Relaxed point defects in HgBe7Te8 (P-42m)

Each is one defect in a periodic cell, named by the atoms that it adds and removes. Nearby atoms may have rearranged, and its site needn't be the most stable one. Unless it was free, the lattice is the bulk crystal's, which may come from another functional.

As in place of one Te atom (AsBe28Hg4Te31, charge +1), loosely relaxed in r2SCAN:
64
Lattice="-11.5478 0 0 0 -11.5478 0 -5.7739 -5.7739 11.5455" pbc="T T T"
Be -8.649 -8.653 0.013
Be -2.825 -8.718 0.101
Be -8.721 -2.817 0.108
Te -9.975 -9.98 1.593
Te -4.207 -10.034 1.607
Te -7.332 -7.339 1.617
Te -1.519 -7.329 1.61
Te -10.036 -4.217 1.611
Te -4.211 -4.214 1.612
Te -1.57 -1.576 1.584
Te -7.316 -1.512 1.612
Be -5.749 -8.666 2.948
Be -8.662 -5.758 2.947
Be -2.864 -11.569 2.964
Be -8.652 -11.533 2.951
Be -11.526 -8.663 2.957
Be -2.88 -5.785 2.953
Be -11.562 -2.875 2.961
Be -5.778 -2.88 2.954
Te -10.098 -12.976 4.328
Te -12.977 -10.098 4.335
Te -7.202 -4.339 4.348
Te -4.354 -12.953 4.395
Te -7.189 -10.128 4.382
Te -10.132 -7.187 4.385
Te -4.34 -7.201 4.353
Te -12.96 -4.353 4.39
Be -8.344 -8.344 5.468
Be -3.156 -3.155 5.506
Be -11.373 -11.378 5.579
Be -5.759 -5.765 5.721
Be -5.781 -11.552 5.829
Be -2.882 -8.655 5.762
Be -11.549 -5.784 5.828
Be -8.653 -2.885 5.756
Te -7.252 -12.961 7.17
Te -4.328 -10.124 7.17
Te -12.961 -7.25 7.172
Te -7.166 -7.165 7.17
Te -4.362 -4.366 7.177
Te -10.126 -4.327 7.168
Te -12.559 -12.556 7.45
As -10.603 -10.605 7.488
Be -5.805 -14.412 8.555
Be -8.851 -11.62 8.557
Be -11.617 -8.851 8.557
Be -5.769 -8.687 8.558
Be -14.413 -5.814 8.56
Be -8.688 -5.774 8.556
Be -11.441 -14.417 8.666
Be -14.421 -11.442 8.67
Te -7.442 -9.978 9.836
Te -9.977 -7.445 9.842
Te -7.36 -15.753 9.928
Te -13.135 -15.715 9.892
Te -15.717 -13.132 9.899
Te -15.77 -7.346 9.941
Te -9.904 -13.202 10.095
Te -13.212 -9.892 10.089
Hg -5.805 -11.525 11.418
Hg -11.512 -5.798 11.413
Hg -11.556 -11.545 11.498
Be -8.673 -8.681 11.533
Hg -5.781 -5.765 11.522

As in place of one Te atom (AsBe56Hg8Te63, charge -1), relaxed in r2SCAN:
128
Lattice="0 11.5478 -11.5455 11.5478 0 -11.5455 -11.5478 0 -11.5455" pbc="T T T"
Be -0.018 8.69 -31.669
Be -2.857 11.527 -31.668
Te 1.423 10.146 -30.287
Be -2.887 8.66 -28.859
Be 2.869 8.679 -28.884
Be -0.002 11.546 -28.884
Te 1.421 7.196 -27.472
Te -1.42 10.126 -27.475
Te 4.349 10.127 -27.481
Be -0.003 8.661 -26.073
Be -2.887 11.543 -26.073
Te 1.594 4.156 -24.674
Te -1.585 7.363 -24.701
Te 4.19 7.35 -24.702
Te -4.187 9.965 -24.698
Te 1.587 9.962 -24.701
Te 7.354 9.957 -24.707
Be -2.849 2.863 -23.077
Hg -0.012 5.746 -23.143
Be -8.686 8.7 -23.077
Be -2.89 8.659 -23.063
Be 2.889 8.655 -23.062
Be 8.681 8.682 -23.061
Hg -5.806 11.54 -23.143
Hg 0.236 0.243 -22.895
Be 2.795 2.795 -22.916
Te -1.533 4.176 -21.474
Te 4.21 4.208 -21.456
Te -4.217 7.327 -21.482
Te 1.56 7.324 -21.484
Te 7.344 7.339 -21.485
Te -7.367 10.016 -21.477
Te -1.557 9.988 -21.478
Te 4.222 9.989 -21.482
Te 10.026 10.024 -21.529
As 1.651 1.648 -21.391
Be 2.793 0.136 -20.205
Be 0.141 2.792 -20.203
Be -5.768 2.881 -20.118
Be 5.773 2.894 -20.095
Be -2.87 5.749 -20.129
Be -8.665 5.777 -20.117
Be 2.896 5.77 -20.096
Be 8.666 5.782 -20.106
Be -5.796 8.676 -20.13
Be 0.007 8.655 -20.112
Be 5.785 8.663 -20.107
Be 2.89 11.544 -20.111
Te -1.401 1.423 -18.743
Te 4.343 1.437 -18.718
Te -4.342 4.338 -18.719
Te 1.439 4.342 -18.717
Te 7.21 4.352 -18.708
Te -7.207 7.204 -18.719
Te -1.425 7.194 -18.721
Te 4.353 7.209 -18.709
Te 10.124 7.207 -18.713
Te -4.352 10.121 -18.722
Te 1.432 10.118 -18.712
Te 7.207 10.121 -18.712
Be 5.768 0.014 -17.332
Be -2.867 2.866 -17.338
Be 2.899 2.898 -17.322
Be 8.665 2.892 -17.305
Be -5.78 5.767 -17.332
Be 0.015 5.767 -17.331
Be 5.779 5.779 -17.318
Be 11.542 5.775 -17.32
Be -2.888 8.659 -17.325
Be 2.894 8.663 -17.305
Be 5.775 11.542 -17.32
Te -4.352 1.42 -15.926
Te 1.424 1.424 -15.931
Te 7.202 1.422 -15.921
Te -7.2 4.347 -15.926
Te -1.421 4.348 -15.935
Te 10.133 4.347 -15.916
Te 4.36 4.359 -15.918
Te -4.358 7.19 -15.937
Te 1.422 7.202 -15.921
Te 7.197 7.197 -15.917
Te -1.425 10.122 -15.934
Te 4.348 10.132 -15.915
Be 2.886 0.002 -14.531
Be -5.794 2.872 -14.508
Be 0.003 2.886 -14.532
Be 5.784 2.893 -14.522
Be -8.676 5.753 -14.508
Be -2.89 5.767 -14.531
Be 2.892 5.783 -14.521
Be 8.664 5.769 -14.52
Be -5.78 8.658 -14.531
Be 0.003 8.678 -14.51
Be 5.77 8.665 -14.52
Be 2.87 11.535 -14.491
Te -1.588 1.588 -13.159
Te 4.189 1.586 -13.159
Te -4.198 4.192 -13.155
Te 1.585 4.191 -13.157
Te -1.593 7.356 -13.164
Te 4.175 7.377 -13.151
Te 10.006 1.519 -13.125
Te -7.394 1.594 -13.13
Te 7.375 4.177 -13.149
Te 1.518 10.009 -13.121
Hg -0.005 -0.001 -11.593
Hg 5.788 0.009 -11.587
Hg -5.79 5.761 -11.554
Hg 0.005 5.793 -11.587
Hg 5.777 5.781 -11.618
Be -2.894 2.889 -11.517
Be 2.889 2.89 -11.519
Te -4.222 1.556 -9.939
Te 1.56 1.555 -9.937
Te 7.345 1.554 -9.934
Te -1.556 4.219 -9.937
Te 4.222 4.221 -9.942
Te 1.557 7.341 -9.935
Be -2.891 0.004 -8.567
Be 0 2.888 -8.565
Te -1.427 1.43 -7.167
Te 4.347 1.425 -7.169
Te 1.426 4.345 -7.168
Be 0.002 0.001 -5.775
Be 2.882 2.88 -5.765
Te 1.42 1.419 -4.376
Be -2.871 0.001 -2.965
Be -0.011 2.87 -2.947

As in place of one Te atom (AsBe56Hg8Te63, atomic moments summing to 0.7 μB), relaxed in r2SCAN:
128
Lattice="0 11.5478 -11.5455 11.5478 0 -11.5455 -11.5478 0 -11.5455" pbc="T T T"
Be 0.003 8.679 -31.656
Te 1.428 10.145 -30.275
Be -2.885 8.661 -28.858
Be 2.88 8.675 -28.874
Te 1.424 7.195 -27.468
Te -1.421 10.127 -27.471
Te 4.351 10.122 -27.466
Be 0 8.661 -26.072
Te 1.575 4.164 -24.683
Te 4.187 7.347 -24.684
Te -1.585 7.363 -24.703
Te -4.188 9.966 -24.7
Te 1.586 9.963 -24.698
Te 7.351 9.967 -24.709
Be -2.86 2.878 -23.068
Hg -0.017 5.757 -23.135
Be -8.671 8.692 -23.068
Be -2.89 8.66 -23.064
Be 2.882 8.659 -23.058
Hg -5.794 11.536 -23.133
Be 2.759 2.76 -23.006
Hg 0.217 0.226 -22.948
Te -1.533 4.186 -21.467
Te 4.168 4.167 -21.457
Te -4.213 7.332 -21.473
Te 1.555 7.324 -21.478
Te 7.351 7.348 -21.476
Te -7.361 10.016 -21.467
Te -1.562 9.987 -21.474
Te 4.215 9.99 -21.476
Te 10.025 10.025 -21.499
As 1.642 1.639 -21.367
Be 2.809 0.12 -20.192
Be 0.121 2.806 -20.193
Be -2.868 0 -20.11
Be -5.771 2.887 -20.108
Be 5.768 2.878 -20.098
Be -8.66 5.776 -20.108
Be -2.872 5.756 -20.118
Be 2.878 5.766 -20.099
Be 8.672 5.774 -20.107
Be -5.789 8.675 -20.118
Be 0.001 8.657 -20.108
Be 5.776 8.67 -20.106
Te -1.403 1.429 -18.73
Te 4.346 1.429 -18.703
Te -4.343 4.345 -18.711
Te 1.43 4.345 -18.704
Te 7.2 4.352 -18.715
Te -7.202 7.204 -18.711
Te -1.426 7.198 -18.712
Te 4.352 7.2 -18.715
Te 10.125 7.205 -18.709
Te -4.35 10.122 -18.711
Te 1.428 10.118 -18.711
Te 7.205 10.124 -18.708
Be -0.002 0 -17.332
Be 5.774 0.003 -17.317
Be -2.873 2.879 -17.328
Be 2.895 2.895 -17.312
Be 8.662 2.888 -17.313
Be -5.777 5.771 -17.324
Be 0.001 5.774 -17.318
Be 5.775 5.776 -17.32
Be -2.889 8.658 -17.32
Be 2.889 8.661 -17.313
Te -4.353 1.425 -15.921
Te 1.421 1.423 -15.925
Te 7.206 1.425 -15.914
Te -7.2 4.348 -15.921
Te 10.122 4.348 -15.923
Te -1.427 4.352 -15.921
Te 4.358 4.36 -15.916
Te -4.355 7.194 -15.926
Te 1.424 7.206 -15.915
Te 7.196 7.196 -15.923
Te -1.426 10.123 -15.93
Te 4.348 10.123 -15.923
Be -2.888 -0.001 -14.526
Be 2.885 0.001 -14.526
Be -5.792 2.88 -14.512
Be 0 2.888 -14.526
Be 5.782 2.893 -14.518
Be -8.67 5.755 -14.512
Be -2.898 5.77 -14.525
Be 2.891 5.783 -14.517
Be 8.662 5.771 -14.521
Be -5.779 8.652 -14.525
Be -0.003 8.682 -14.515
Be 5.772 8.663 -14.522
Be -2.869 11.545 -14.515
Be 2.877 11.534 -14.515
Te -1.589 1.588 -13.154
Te 4.186 1.589 -13.157
Te 1.586 4.19 -13.154
Te -1.585 7.355 -13.165
Te 10 1.543 -13.121
Te -7.387 1.576 -13.139
Te -4.203 4.192 -13.136
Te 7.372 4.183 -13.147
Te 4.18 7.375 -13.149
Te 1.542 10.005 -13.119
Hg -0.005 0 -11.583
Hg 5.777 0.014 -11.578
Hg -5.805 5.749 -11.552
Hg 0.008 5.785 -11.579
Hg 5.777 5.784 -11.599
Be -2.867 8.685 -11.558
Be -2.891 2.884 -11.513
Be 2.889 2.891 -11.517
Te -4.222 1.554 -9.932
Te 1.562 1.558 -9.93
Te 7.341 1.56 -9.927
Te -1.556 4.215 -9.932
Te 4.22 4.22 -9.932
Te 1.563 7.339 -9.928
Be -2.891 0 -8.562
Be 2.887 -0.001 -8.56
Be 0.002 2.886 -8.561
Te -1.428 1.427 -7.166
Te 4.346 1.427 -7.165
Te 1.427 4.346 -7.165
Be -0.001 0 -5.776
Be 5.772 0.001 -5.772
Be 2.884 2.883 -5.766
Be 0.001 5.772 -5.771
Te 1.419 1.419 -4.379
Be -0.013 2.878 -2.97
